Relaxed point defects in Sr2KY2Ge2AsO12 (I41/acd)

Each is one defect in a periodic cell, named by the atoms that it adds and removes. Nearby atoms may have rearranged, and its site needn't be the most stable one. Unless it was free, the lattice is the bulk crystal's, which may come from another functional.

Ga in place of one Ge atom (As4GaGe7K4O48Sr8Y8, charge +1), relaxed in r2SCAN:
80
Lattice="6.568 6.568 -6.6213 6.568 6.568 6.6213 6.568 -6.568 -6.6213" pbc="T T T"
O 12.575 0.59 -11.194
Ge 11.482 0.001 -9.932
O 10.385 1.249 -9.263
O 14.294 2.635 -9.247
As 13.121 3.331 -8.238
O 9.317 3.833 -7.82
O 7.236 -4.48 -7.272
O 8.679 -0.42 -7.342
O 12.427 2.146 -7.231
O 13.82 4.506 -7.206
Sr 16.451 4.846 -6.655
Ge 9.876 -1.582 -6.647
Y 6.636 -0.071 -6.593
Y 13.136 0.026 -6.6
Sr 9.883 1.72 -6.586
Ge 9.871 4.976 -6.576
O 7.246 2.062 -6.044
O 8.613 6.079 -5.968
O 11.064 -0.444 -5.94
O 15.243 6.986 -5.908
O 9.218 -2.68 -5.422
O 10.51 3.908 -5.302
K 6.551 -3.315 -4.961
As 6.551 3.236 -5.011
K 13.174 3.277 -4.94
O 7.095 -0.592 -4.558
O 13.673 0.626 -4.526
O 10.029 7.835 -4.118
O 9.364 1.203 -4.007
O 5.388 2.524 -3.988
O 7.725 3.929 -4.002
O 16.948 5.324 -3.979
O 12.686 6.149 -3.961
O 14.355 9.185 -3.953
Y 9.807 -3.262 -3.354
Y 3.309 -3.249 -3.302
Sr 4.955 0.005 -3.331
Ge 8.244 -0.003 -3.325
Sr 11.538 0 -3.313
Y 3.305 3.253 -3.319
Y 9.802 3.256 -3.269
Sr 8.027 6.57 -3.312
Ga 10.972 6.561 -3.306
Sr 14.961 6.577 -3.314
O 11.939 2.616 -2.672
O 14.354 3.947 -2.668
O 5.393 -2.519 -2.639
O 9.361 -1.203 -2.629
O 2.828 1.195 -2.627
O 12.681 6.974 -2.603
O 10.017 5.294 -2.498
O 7.093 0.592 -2.095
O 6.008 5.978 -2.05
K 6.547 3.318 -1.666
As 13.145 3.28 -1.67
K 13.175 9.863 -1.685
O 10.507 9.232 -1.315
O 9.214 2.676 -1.201
O 3.897 3.834 -1.244
O 11.064 0.442 -0.684
O 12.463 4.485 -0.673
O 8.612 7.058 -0.656
O 4.559 -0.442 -0.524
Y 6.645 0.074 -0.066
Ge 9.876 1.58 0.024
Sr 3.237 1.702 -0.005
Sr 9.799 4.862 0.007
Ge 9.869 8.16 -0.042
Y 13.139 13.11 -0.021
O 11.122 7.008 0.53
O 7.236 4.477 0.649
O 12.425 10.993 0.606
O 5.903 2.076 0.67
O 10.462 2.73 1.244
O 9.312 9.303 1.2
As 6.579 3.283 1.667
O 9.393 5.373 2.624
O 5.372 3.947 2.668
Ge 8.242 6.569 3.31
O 7.105 5.943 4.524

Ga in place of one Ge atom (As4GaGe7K4O48Sr8Y8, atomic moments summing to 0.9 μB), loosely relaxed in r2SCAN:
80
Lattice="6.568 6.568 -6.6213 6.568 6.568 6.6213 6.568 -6.568 -6.6213" pbc="T T T"
O 12.592 0.598 -11.173
Ge 11.473 0.002 -9.93
O 10.34 1.225 -9.265
O 14.313 2.609 -9.265
As 13.132 3.299 -8.259
O 9.281 3.821 -7.85
O 7.259 -4.469 -7.26
O 8.657 -0.447 -7.306
O 12.436 2.116 -7.25
O 13.823 4.477 -7.237
Ge 9.863 -1.594 -6.625
Y 6.592 -0.021 -6.609
Y 13.138 0.009 -6.615
Sr 9.868 1.699 -6.606
Sr 16.434 4.872 -6.63
Ge 9.861 4.968 -6.621
Y 6.571 6.564 -6.623
O 7.254 2.093 -6.005
O 8.63 6.085 -5.969
O 11.068 -0.453 -5.945
O 15.226 7.02 -5.933
O 9.24 -2.704 -5.391
O 15.846 2.752 -5.392
O 10.489 3.858 -5.377
K 6.57 -3.287 -4.957
As 6.563 3.271 -4.982
K 13.163 3.269 -4.951
O 7.103 -0.585 -4.537
O 13.672 0.604 -4.535
O 12.649 5.986 -4.477
O 10.181 7.823 -4.053
O 9.382 1.21 -3.993
O 5.389 2.572 -3.964
O 7.744 3.962 -3.977
O 16.908 5.346 -3.975
O 14.333 9.163 -3.959
Y 3.299 -3.273 -3.322
Sr 4.964 0.002 -3.314
Ge 8.256 0.002 -3.31
Sr 11.536 0.004 -3.311
Y 3.296 3.278 -3.301
Y 9.843 3.295 -3.297
Sr 8.147 6.571 -3.31
Ga 11.308 6.57 -3.306
Sr 14.82 6.568 -3.311
O 5.39 -2.568 -2.655
O 11.955 2.602 -2.663
O 14.332 3.976 -2.659
O 9.383 -1.207 -2.627
O 2.82 1.211 -2.641
O 10.177 5.314 -2.567
O 7.101 0.586 -2.082
O 6.024 5.974 -2.066
O 12.651 7.148 -2.141
K 6.57 3.292 -1.663
As 13.144 3.284 -1.653
K 13.163 9.873 -1.668
O 9.24 2.709 -1.228
O 3.891 3.825 -1.224
O 10.488 9.284 -1.244
O 11.068 0.456 -0.676
O 8.63 7.055 -0.651
O 4.52 -0.455 -0.635
O 12.457 4.471 -0.643
Y 6.596 0.022 -0.01
Ge 9.864 1.597 0.005
Sr 3.274 1.694 0.036
Sr 9.846 4.879 -0.03
Ge 9.86 8.174 0
O 5.891 2.098 0.647
O 7.26 4.471 0.641
O 11.086 7.028 0.637
O 12.435 11.023 0.63
O 10.46 2.745 1.225
As 6.577 3.288 1.655
O 9.387 5.361 2.644
O 5.389 3.97 2.666
Y 3.276 3.275 3.297
Ge 8.243 6.57 3.312
O 7.104 5.968 4.538
